Relaxed crystal structures

SrCoO2F (P4/nmm), relaxed in r2SCAN+U:
{"group": "P4/nmm", "origin": 2, "cell": {"a": 3.715, "c": 9.938}, "sites": [["Sr", "2c", 0.25, 0.25, 0.3449], ["Co", "2c", 0.25, 0.25, 0.925], ["O", "2a", 0.75, 0.25, 0], ["O", "2c", 0.25, 0.25, 0.7491], ["F", "2b", 0.75, 0.25, 0.5]]}

SrCoO2F (Pna21), relaxed in r2SCAN+U:
{"group": "Pna2_1", "cell": {"a": 5.749, "b": 5.776, "c": 7.382}, "sites": [["Sr", "4a", 0.0299, 1.0029, 0.25], ["Co", "4a", -0.0037, 0.4631, -0.0039], ["F", "4a", 0.2805, 0.7212, 0.0289], ["O", "4a", 0.7201, 0.2805, 0.9711], ["O", "4a", 0.4918, 0.0506, 0.2516]]}

SrCoO2F (Imma), relaxed in r2SCAN+U:
{"group": "Imma", "cell": {"a": 5.281, "b": 8.558, "c": 5.284}, "sites": [["Sr", "4e", 0, 0.25, 0.4807], ["Co", "4a", 0, 0, 0], ["O", "8g", 0.25, 0.0415, 0.25], ["F", "4e", 0, 0.25, 0.9385]]}

SrCoO2F (P21/m), relaxed in r2SCAN+U:
{"group": "P2_1/m", "cell": {"a": 5.087, "b": 5.732, "c": 8.73, "beta": 96.35}, "sites": [["Sr", "2e", 0.4369, 0.25, 0.3233], ["Sr", "2e", 1, 0.75, 0.3296], ["Co", "2e", 0.0001, 0.25, 0.0046], ["Co", "2b", 0.5, 0, 0], ["O", "2e", 0.6935, 0.25, 0.1122], ["O", "2e", 0.688, 0.75, 0.1066], ["O", "4f", 0.1882, -0.0028, 0.117], ["F", "4f", 0.7453, -0.0012, 0.4822]]}

SrCoO2F (P21/c), relaxed in r2SCAN+U:
{"group": "P2_1/a", "cell": {"a": 5.108, "b": 5.705, "c": 8.804, "beta": 96.74}, "sites": [["Sr", "4e", 0.715, 0.9929, 0.3267], ["Co", "4e", 0.2506, 0.8759, 0.0031], ["O", "4e", 0.9461, 0.8714, 0.115], ["O", "4e", 0.9371, 0.3689, 0.1097], ["F", "4e", -0.0048, 0.2502, 0.4958]]}

SrCoO2F (P-1), relaxed in r2SCAN+U:
{"group": "P-1", "cell": {"a": 8.456, "b": 10.226, "c": 9.294, "alpha": 91.62, "beta": 92.47, "gamma": 74.55}, "sites": [["Sr", "2i", 0.105, 0.03, 0.3106], ["Sr", "2i", 0.6082, 0.0494, 0.3168], ["Sr", "2i", 0.2622, 0.4067, 0.3083], ["Sr", "2i", 0.7576, 0.3799, 0.2986], ["Sr", "2i", 0.449, 0.7031, 0.3109], ["Sr", "2i", 0.9292, 0.7241, 0.33], ["F", "2i", 0.8834, 0.9568, 0.419], ["F", "2i", 0.3945, 0.9442, 0.4085], ["F", "2i", 0.0587, 0.277, 0.3925], ["F", "2i", 0.5386, 0.29, 0.4083], ["F", "2i", 0.2158, 0.6377, 0.4211], ["F", "2i", 0.7345, 0.6058, 0.4195], ["Co", "1a", 0, 0, 0], ["Co", "2i", 0.3327, 0.0005, -0.0086], ["Co", "2i", 0.0824, 0.2492, -0.0231], ["Co", "2i", 0.4172, 0.2485, -0.0169], ["Co", "2i", 0.7517, 0.2474, -0.0106], ["Co", "2i", 0.1654, 0.5006, -0.004], ["Co", "1e", 0.5, 0.5, 0], ["O", "2i", 0.1441, 0.0935, 0.0838], ["O", "2i", 0.4658, 0.0928, 0.0957], ["O", "2i", 0.8123, 0.0927, 0.1134], ["O", "2i", 0.2256, 0.3287, 0.0799], ["O", "2i", 0.5603, 0.3317, 0.0993], ["O", "2i", 0.9017, 0.3278, 0.0886], ["O", "2i", 0.3138, 0.5787, 0.1176], ["O", "2i", 0.6432, 0.5772, 0.1223], ["O", "2i", 0.9857, 0.5731, 0.1221], ["O", "2i", 0.3859, 0.8459, 0.1122], ["O", "2i", 0.7222, 0.8405, 0.1368], ["O", "2i", 0.0642, 0.8424, 0.1283]]}

SrCoO2F (Imm2), relaxed in r2SCAN+U:
{"group": "Imm2", "cell": {"a": 5.719, "b": 69.701, "c": 5.094}, "sites": [["Sr", "2a", 0, 0, 0.355], ["Sr", "2b", 0, 0.5, 0.442], ["Sr", "4d", 0, 0.0812, 0.0332], ["Sr", "4d", 0, 0.4188, 0.1205], ["Sr", "4d", 0, 0.1621, 0.3717], ["Sr", "4d", 0, 0.3371, 0.4158], ["Sr", "4d", 0, 0.2061, 0.8878], ["Sr", "4d", 0, 0.2938, 0.8989], ["Sr", "4d", 0, 0.25, 0.3933], ["Co", "4d", 0, 0.0399, -0.0135], ["Co", "4d", 0, 0.4588, 0.4888], ["Co", "8e", 0.25, 0.0406, 0.4876], ["Co", "4d", 0, 0.1224, -0.0122], ["Co", "4d", 0, 0.3788, 0.4893], ["Co", "8e", 0.2501, 0.1217, 0.4875], ["O", "4d", 0, 0.0265, 0.6585], ["O", "4d", 0, 0.4728, 0.1562], ["O", "8e", 0.2526, 0.0261, 0.1546], ["O", "4d", 0, 0.054, 0.3191], ["O", "4d", 0, 0.4453, 0.8168], ["O", "8e", 0.2474, 0.0551, 0.8206], ["O", "4d", 0, 0.1084, 0.3195], ["O", "4d", 0, 0.3923, 0.8163], ["O", "8e", 0.2478, 0.1073, 0.8215], ["O", "4d", 0, 0.1357, 0.6611], ["O", "4d", 0, 0.365, 0.1547], ["O", "8e", 0.2528, 0.1364, 0.1547], ["F", "8e", 0.2497, 0.1833, 0.6432], ["F", "8e", 0.2488, 0.1852, 0.1445], ["F", "8e", 0.2501, 0.2282, 0.6433], ["F", "8e", 0.2501, 0.228, 0.1432]]}

SrCoO2F (P21/m), relaxed in r2SCAN+U:
{"group": "P2_1/m", "cell": {"a": 6.218, "b": 4.117, "c": 11.396, "beta": 82.31}, "sites": [["Sr", "2e", 0.3089, 0.25, 0.2552], ["Sr", "2e", 0.7739, 0.75, 0.3994], ["Co", "2e", 0.1044, 0.75, 0.0668], ["Co", "2e", 0.6116, 0.75, 0.0701], ["O", "2e", 1.0794, 0.75, 0.2202], ["O", "2e", 0.5551, 0.75, 0.2231], ["O", "2e", 0.1198, 0.25, 0.0352], ["O", "2e", 0.6141, 0.25, 0.0329], ["F", "2e", 1.0133, 0.25, 0.4166], ["F", "2e", 0.5258, 0.25, 0.4169]]}

SrCoO2F (P21/m), no spin, relaxed in r2SCAN+U:
{"group": "P2_1/m", "cell": {"a": 5.785, "b": 3.914, "c": 11.809, "beta": 84.27}, "sites": [["Sr", "2e", 0.3029, 0.25, 0.2528], ["Sr", "2e", 0.7707, 0.75, 0.3987], ["Co", "2e", 0.1027, 0.75, 0.0671], ["Co", "2e", 0.6134, 0.75, 0.0675], ["O", "2e", 1.0573, 0.75, 0.2139], ["O", "2e", 0.5567, 0.75, 0.2153], ["O", "2e", 0.1169, 0.25, 0.0468], ["O", "2e", 0.6126, 0.25, 0.0436], ["F", "2e", 1.0213, 0.25, 0.4175], ["F", "2e", 0.5146, 0.25, 0.4181]]}

SrCoO2F (P21), relaxed in r2SCAN+U:
{"group": "P2_1", "cell": {"a": 4.127, "b": 4.267, "c": 8.565, "beta": 102.93}, "sites": [["Sr", "2a", 0.1746, 0, 0.3333], ["Co", "2a", 0.2551, 0.8208, 0.9779], ["O", "2a", 0.0746, 0.5674, 0.1254], ["O", "2a", 0.4371, 0.5482, 0.8613], ["F", "2a", 0.2468, 0.5023, 0.4939]]}

SrCoO2F (P-1), no spin, relaxed in r2SCAN+U:
{"group": "P-1", "cell": {"a": 13.51, "b": 5.71, "c": 11.181, "alpha": 82.53, "beta": 117.11, "gamma": 89.97}, "sites": [["Sr", "2i", 0.4184, 0.3237, 0.2076], ["Sr", "2i", 0.2672, 0.8152, 0.2469], ["Sr", "2i", 0.0865, 0.2989, 0.3072], ["Sr", "2i", 0.9307, 0.7913, 0.3431], ["Sr", "2i", 0.7482, 0.275, 0.401], ["Sr", "2i", 0.5882, 0.7654, 0.4344], ["Co", "2i", 0.0823, 0.1321, 0.9749], ["Co", "2i", 0.084, 0.63, 0.978], ["Co", "2i", 0.2489, 0.394, 0.9284], ["Co", "2i", 0.2528, 0.8921, 0.9341], ["Co", "2i", 0.4165, 0.1541, 0.8793], ["Co", "2i", 0.4145, 0.6566, 0.885], ["O", "2i", 0.5866, 0.0692, 0.238], ["O", "2i", 0.5862, 0.5591, 0.2388], ["O", "2i", 0.7429, 0.3272, 0.1794], ["O", "2i", 0.7404, 0.8298, 0.1806], ["O", "2i", 0.9105, 0.0908, 0.1396], ["O", "2i", 0.9114, 0.5876, 0.1413], ["O", "2i", 0.0769, 0.3522, 0.0871], ["O", "2i", 0.0751, 0.8526, 0.089], ["O", "2i", 0.2447, 0.1162, 0.0452], ["O", "2i", 0.2454, 0.6115, 0.0465], ["O", "2i", 0.4167, 0.374, -0.0051], ["O", "2i", 0.4166, 0.8775, -0.0003], ["F", "2i", 0.089, 0.0057, 0.4865], ["F", "2i", 0.0891, 0.5016, 0.4869], ["F", "2i", 0.2509, 0.023, 0.4176], ["F", "2i", 0.2503, 0.52, 0.4169], ["F", "2i", 0.4265, 0.0255, 0.3747], ["F", "2i", 0.426, 0.5375, 0.3745]]}

SrCoO2F (Pnma), relaxed in r2SCAN+U:
{"group": "Pnma", "cell": {"a": 5.087, "b": 5.732, "c": 17.354}, "sites": [["Sr", "4c", 0.3759, 0.25, 0.1618], ["Sr", "4c", 0.9378, 0.75, 0.1646], ["Co", "4c", 0.9992, 0.25, 0.0023], ["Co", "4b", 0.5, 0, 0], ["O", "4c", 0.6722, 0.25, 0.056], ["O", "4c", 0.6677, 0.75, 0.0533], ["O", "8d", 0.1661, 0.9972, 0.0585], ["F", "8d", 0.6567, 1.0015, 0.2411]]}

SrCoO2F (P-1), no spin, relaxed in r2SCAN+U:
{"group": "P-1", "cell": {"a": 8.671, "b": 10.483, "c": 8.92, "alpha": 95.02, "beta": 82.88, "gamma": 73.65}, "sites": [["Sr", "2i", -0.0001, 0.1049, 0.3329], ["Sr", "2i", 0.348, 0.2708, 0.3308], ["Sr", "2i", 0.6802, 0.4442, 0.3159], ["Sr", "2i", 0.0528, 0.6042, 0.3333], ["Sr", "2i", 0.3835, 0.7514, 0.3168], ["Sr", "2i", 0.703, 0.9555, 0.338], ["F", "2i", 0.1461, 0.2048, 0.5062], ["F", "2i", 0.4897, 0.377, 0.4911], ["F", "2i", 0.8378, 0.5434, 0.4852], ["F", "2i", 0.1882, 0.7034, 0.5113], ["F", "2i", 0.5109, 0.8716, 0.492], ["F", "2i", 0.8234, 0.0524, 0.5385], ["Co", "1a", 0, 0, 0], ["Co", "2i", 0.337, 0.0012, -0.0078], ["Co", "2i", 0.0887, 0.2509, -0.005], ["Co", "2i", 0.419, 0.2512, 0.0044], ["Co", "2i", 0.7547, 0.2461, 0.0034], ["Co", "2i", 0.1658, 0.5014, 0.0015], ["Co", "1e", 0.5, 0.5, 0], ["O", "2i", 0.1295, 0.0958, 0.0951], ["O", "2i", 0.4502, 0.0949, 0.1154], ["O", "2i", 0.791, 0.0952, 0.1274], ["O", "2i", 0.2035, 0.3504, 0.1159], ["O", "2i", 0.5386, 0.3479, 0.12], ["O", "2i", 0.8796, 0.3409, 0.106], ["O", "2i", 0.2859, 0.6018, 0.1164], ["O", "2i", 0.6169, 0.5963, 0.1125], ["O", "2i", 0.9488, 0.5929, 0.1077], ["O", "2i", 0.3679, 0.8503, 0.0969], ["O", "2i", 0.6943, 0.8389, 0.1107], ["O", "2i", 0.0339, 0.8494, 0.12]]}

SrCoO2F (P-1), relaxed in r2SCAN+U:
{"group": "P-1", "cell": {"a": 7.453, "b": 7.449, "c": 9.171, "alpha": 83.95, "beta": 91.24, "gamma": 82.32}, "sites": [["Sr", "2i", 0.356, -0.135, 0.3181], ["Sr", "2i", 0.33, 0.3893, 0.3131], ["Sr", "2i", 0.8546, 0.3635, 0.3179], ["Sr", "2i", 0.8308, 0.8884, 0.3133], ["F", "2i", 0.622, 0.1537, 0.4079], ["F", "2i", 0.639, 0.6382, 0.4099], ["F", "2i", 0.1386, 0.1386, 0.4098], ["F", "2i", 0.1236, 0.6557, 0.4083], ["Co", "1a", 0, 0, 0], ["Co", "1e", 0.5, 0.5, 0], ["Co", "2i", 0.3753, 0.875, -0.0041], ["Co", "2i", 0.25, 0.25, 0.0001], ["Co", "2i", 0.1247, 0.625, 0.0041], ["O", "2i", 0.2142, 0.026, 0.1047], ["O", "2i", 0.587, 0.9013, 0.1151], ["O", "2i", 0.9642, 0.7752, 0.1084], ["O", "2i", 0.3394, 0.6523, 0.1153], ["O", "2i", 0.7142, 0.5261, 0.1046], ["O", "2i", 0.0868, 0.4014, 0.1152], ["O", "2i", 0.4642, 0.2753, 0.1086], ["O", "2i", 0.8393, 0.1521, 0.1153]]}

SrCoO2F (P21/c), no spin, relaxed in r2SCAN+U:
{"group": "P2_1/a", "cell": {"a": 4.911, "b": 5.631, "c": 9.157, "beta": 96.03}, "sites": [["Sr", "4e", 0.7088, 0.9788, 0.3169], ["Co", "4e", 0.25, 0.8767, 0.0018], ["O", "4e", 0.9413, 0.869, 0.1116], ["O", "4e", 0.9369, 0.3691, 0.1095], ["F", "4e", 0.7328, 0.5597, 0.4134]]}

SrCoO2F (P21), no spin, relaxed in r2SCAN+U:
{"group": "P2_1", "cell": {"a": 4.909, "b": 5.634, "c": 9.118, "beta": 95.63}, "sites": [["Sr", "2a", 0.4901, 0.24, 0.3192], ["Sr", "2a", 0.9421, 0.767, 0.314], ["F", "2a", 0.4723, 0.8171, 0.4117], ["F", "2a", -0.0023, 0.1896, 0.4138], ["Co", "2a", 0.0002, 0.0077, -0.0007], ["Co", "2a", 0.5002, 0.2576, 0.996], ["O", "2a", 0.1876, 0.2575, 0.1048], ["O", "2a", 0.1892, 0.7579, 0.1086], ["O", "2a", 0.686, 0.5057, 0.1169], ["O", "2a", 0.6865, 0.009, 0.1139]]}

SrCoO2F (P21), relaxed in r2SCAN+U:
{"group": "P2_1", "cell": {"a": 4.909, "b": 5.633, "c": 9.118, "beta": 95.62}, "sites": [["Sr", "2a", 0.4901, 0.24, 0.3192], ["Sr", "2a", 0.9421, 0.7667, 0.3141], ["F", "2a", 0.4724, 0.8166, 0.4116], ["F", "2a", -0.0025, 0.19, 0.4137], ["Co", "2a", 0.0002, 0.0076, -0.0007], ["Co", "2a", 0.5002, 0.2575, 0.996], ["O", "2a", 0.1877, 0.2574, 0.1048], ["O", "2a", 0.1892, 0.7578, 0.1086], ["O", "2a", 0.686, 0.5056, 0.1169], ["O", "2a", 0.6866, 0.0088, 0.1139]]}

SrCo2O4 (Pmmn), no spin, relaxed in r2SCAN+U:
{"group": "Pmmn", "origin": 2, "cell": {"a": 5.696, "b": 11.414, "c": 4.946}, "sites": [["Sr", "2a", 0.25, 0.25, 0.5441], ["Sr", "2b", 0.25, 0.75, 0.865], ["Co", "4c", 0, 0, 0], ["Co", "4e", 0.25, 0.9968, 0.4996], ["O", "4e", 0.25, 0.0837, 0.8347], ["O", "4e", 0.25, 0.9125, 0.1705], ["O", "8g", 0.0021, 0.0894, 0.3344]]}

SrCoO2F (P21), relaxed in HSE06:
{"group": "P2_1", "cell": {"a": 4.897, "b": 5.636, "c": 9.115, "beta": 95.64}, "sites": [["Sr", "2a", 0.4896, 0.24, 0.318], ["Sr", "2a", 0.9414, 0.7688, 0.3129], ["F", "2a", 0.4737, 0.8206, 0.4127], ["F", "2a", -0.0037, 0.1885, 0.4145], ["Co", "2a", 0.0002, 0.0088, -0.0008], ["Co", "2a", 0.5006, 0.2587, 0.9958], ["O", "2a", 0.1884, 0.2585, 0.1034], ["O", "2a", 0.1876, 0.7591, 0.1074], ["O", "2a", 0.6856, 0.5071, 0.1154], ["O", "2a", 0.6861, 0.0099, 0.1124]]}

SrCoO2F (P21/m), relaxed in HSE06:
{"group": "P2_1/m", "cell": {"a": 6.28, "b": 4.096, "c": 11.438, "beta": 82.13}, "sites": [["Sr", "2e", 0.3079, 0.25, 0.2564], ["Sr", "2e", 0.7737, 0.75, 0.3965], ["Co", "2e", 0.1052, 0.75, 0.0664], ["Co", "2e", 0.6106, 0.75, 0.0699], ["O", "2e", 0.0806, 0.75, 0.2182], ["O", "2e", 0.5545, 0.75, 0.2215], ["O", "2e", 0.1204, 0.25, 0.0319], ["O", "2e", 0.6144, 0.25, 0.0305], ["F", "2e", 0.0116, 0.25, 0.4153], ["F", "2e", 0.5245, 0.25, 0.416]]}
